Relaxed structures: P6222 NbGe2(0001) on Pm-3m Pd3Sn(111)

4 cells of NbGe2(0001) on 3 of Pd3Sn(111), with [2-1-10] along [1-21]; the film is strained by −1.3% and −1.3% in the plane and +0.9% along its normal. The learned potential PET-MAD placed the film on the substrate, for up to three pairs of terminations. DFT then relaxed up to 6 Å on each side of the interface, with the rest of the substrate held and the rest of the film rigid, and the same atoms of each slab alone.

The interface (48 Ge, 24 Nb, 45 Pd and 15 Sn atoms), relaxed in r2SCAN+rVV10:
132
Lattice="0 9.781 0 -8.4706 -4.8905 0 0 0 38.4" pbc="T T F"
Sn -2.827 -1.629 7.696
Sn -5.65 3.262 7.696
Sn -0.003 3.262 7.696
Pd -7.058 -4.076 7.786
Pd -5.646 -1.626 7.785
Pd -7.049 0.813 7.793
Pd -4.235 0.815 7.786
Pd -1.402 0.813 7.793
Pd -8.469 3.265 7.785
Pd -2.822 3.265 7.785
Pd -4.226 5.703 7.793
Pd -1.411 5.705 7.786
Pd -7.071 -2.441 10.036
Pd -4.234 -2.439 10.04
Sn -5.644 -0.001 10.017
Pd -2.824 -0.005 10.041
Pd -4.247 2.45 10.036
Pd -7.057 2.452 10.04
Pd -1.41 2.452 10.04
Sn -8.467 4.889 10.017
Pd -5.648 4.886 10.041
Sn -2.82 4.889 10.017
Pd -0.001 4.886 10.041
Pd -1.423 7.34 10.036
Sn -5.647 -3.26 12.322
Pd -7.059 -0.815 12.322
Pd -4.235 -0.815 12.322
Pd -1.412 -0.815 12.322
Pd -5.647 1.63 12.322
Sn -2.824 1.63 12.322
Pd 0 1.63 12.322
Pd -7.059 4.075 12.322
Pd -4.235 4.075 12.322
Pd -1.412 4.075 12.322
Pd -2.824 6.521 12.322
Sn 0 6.521 12.322
Pd -1.375 5.697 14.546
Pd -5.692 -1.651 14.633
Sn -8.444 -1.621 14.602
Pd -8.42 3.248 14.642
Pd -2.807 3.219 14.588
Sn -5.66 3.265 14.586
Pd -4.262 5.711 14.575
Sn -2.809 8.151 14.624
Pd -7.056 -4.03 14.682
Pd -4.212 0.77 14.679
Pd -1.434 0.769 14.652
Pd -7.057 0.857 14.681
Sn -2.816 4.915 16.697
Sn -5.666 -0.031 16.788
Sn -8.451 4.881 16.788
Pd -4.215 -2.421 16.911
Pd -1.415 2.443 16.91
Pd -4.227 2.497 16.901
Pd -1.432 7.3 16.889
Pd -5.562 4.893 16.967
Pd -0.081 4.903 16.965
Pd -7.025 -2.465 17.288
Pd -7.082 2.425 17.268
Pd -2.815 0.045 17.412
Ge -5.507 -2.544 19.214
Ge -5.554 2.448 19.202
Ge -0.114 2.538 19.186
Ge -0.107 7.33 19.225
Ge -1.276 -0.073 19.335
Ge -4.36 0.052 19.332
Nb -2.843 2.452 19.349
Ge -4.236 4.875 19.271
Ge -1.405 4.914 19.28
Nb -7.067 0.01 19.398
Nb -7.048 4.878 19.391
Nb -2.789 7.356 19.382
Ge -6.386 -3.631 21.57
Ge -7.723 -1.257 21.571
Nb -4.937 -1.235 21.58
Ge -2.142 -1.181 21.598
Ge -3.497 1.189 21.578
Nb -0.696 1.24 21.577
Ge -6.37 1.273 21.578
Ge -7.742 3.618 21.578
Nb -4.952 3.67 21.581
Ge -2.149 3.698 21.578
Ge -3.496 6.089 21.587
Nb -0.693 6.117 21.603
Ge -7.749 -3.651 23.849
Ge -6.364 -1.236 23.848
Nb -4.934 1.225 23.849
Ge -6.37 3.652 23.849
Ge -3.514 3.689 23.85
Nb -0.704 3.673 23.834
Nb -4.94 6.114 23.84
Ge -3.514 -1.197 23.857
Ge -7.737 1.242 23.852
Ge -2.129 1.204 23.852
Ge -2.132 6.096 23.857
Nb -0.705 8.562 23.852
Ge -8.437 -2.44 26.116
Ge -5.674 -2.446 26.119
Nb -7.056 0.002 26.116
Ge -4.201 0.005 26.116
Ge -1.439 0 26.119
Ge -5.674 2.445 26.119
Nb -2.821 2.447 26.116
Ge -8.437 2.45 26.116
Nb -7.056 4.893 26.116
Ge -4.201 4.895 26.116
Ge -1.439 4.89 26.119
Nb -2.821 7.338 26.116
Nb -4.94 -1.219 28.343
Nb -0.704 1.226 28.343
Nb -4.94 3.671 28.343
Nb -0.704 6.117 28.343
Ge -6.39 -3.647 28.401
Ge -7.722 -1.241 28.399
Ge -2.155 -1.202 28.401
Ge -6.39 1.244 28.401
Ge -3.487 1.204 28.399
Ge -7.722 3.649 28.399
Ge -2.155 3.689 28.401
Ge -3.487 6.094 28.399
Nb -4.938 1.23 30.525
Nb -0.702 3.675 30.525
Nb -4.938 6.12 30.525
Nb -0.702 8.566 30.525
Ge -7.804 -3.679 30.753
Ge -6.314 -1.195 30.752
Ge -3.569 -1.233 30.753
Ge -7.804 1.212 30.753
Ge -2.079 1.25 30.752
Ge -6.314 3.695 30.752
Ge -3.569 3.657 30.753
Ge -2.079 6.141 30.752

The strained slab of P6222 NbGe2(0001) alone (48 Ge and 24 Nb atoms), relaxed in r2SCAN+rVV10:
72
Lattice="0 9.781 0 -8.4706 -4.8905 0 0 0 25.6" pbc="T T F"
Ge -5.586 -2.401 6.995
Ge -4.302 -0.07 6.994
Ge -1.351 0.044 6.995
Ge -0.067 2.375 6.994
Ge -5.586 2.49 6.995
Ge -4.302 4.821 6.994
Ge -1.351 4.935 6.995
Ge -0.067 7.266 6.994
Nb -7.062 -0.013 7.236
Nb -2.826 2.432 7.236
Nb -7.062 4.877 7.236
Nb -2.826 7.322 7.236
Ge -6.356 -3.623 9.343
Ge -7.768 -1.295 9.342
Ge -2.121 -1.178 9.343
Ge -3.533 1.151 9.343
Ge -6.356 1.268 9.343
Ge -7.768 3.596 9.342
Ge -2.121 3.713 9.343
Ge -3.533 6.041 9.343
Nb -4.944 -1.236 9.444
Nb -0.709 1.209 9.444
Nb -4.944 3.654 9.444
Nb -0.709 6.1 9.444
Ge -7.737 -3.665 11.656
Ge -6.387 -1.252 11.657
Ge -3.502 -1.22 11.656
Ge -7.737 1.225 11.656
Nb -4.944 1.21 11.668
Ge -2.151 1.193 11.657
Ge -6.387 3.638 11.657
Ge -3.502 3.671 11.656
Nb -0.709 3.655 11.668
Nb -4.944 6.1 11.668
Ge -2.151 6.084 11.657
Nb -0.709 8.545 11.668
Ge -8.443 -2.456 13.932
Ge -5.68 -2.461 13.934
Nb -7.063 -0.013 13.932
Ge -4.207 -0.011 13.932
Ge -1.445 -0.016 13.934
Ge -8.443 2.434 13.932
Ge -5.68 2.429 13.934
Nb -2.828 2.432 13.932
Nb -7.063 4.877 13.932
Ge -4.207 4.88 13.932
Ge -1.445 4.874 13.934
Nb -2.828 7.322 13.932
Ge -6.397 -3.663 16.217
Ge -7.729 -1.257 16.215
Nb -4.946 -1.235 16.159
Ge -2.161 -1.217 16.217
Ge -6.397 1.228 16.217
Ge -3.493 1.188 16.215
Nb -0.711 1.21 16.159
Ge -7.729 3.633 16.215
Nb -4.946 3.656 16.159
Ge -2.161 3.673 16.217
Ge -3.493 6.079 16.215
Nb -0.711 6.101 16.159
Nb -4.944 1.214 18.341
Nb -0.709 3.66 18.341
Nb -4.944 6.105 18.341
Nb -0.709 8.55 18.341
Ge -7.811 -3.694 18.569
Ge -6.32 -1.211 18.568
Ge -3.575 -1.249 18.569
Ge -7.811 1.196 18.569
Ge -2.085 1.234 18.568
Ge -3.575 3.641 18.569
Ge -6.32 3.68 18.568
Ge -2.085 6.125 18.568
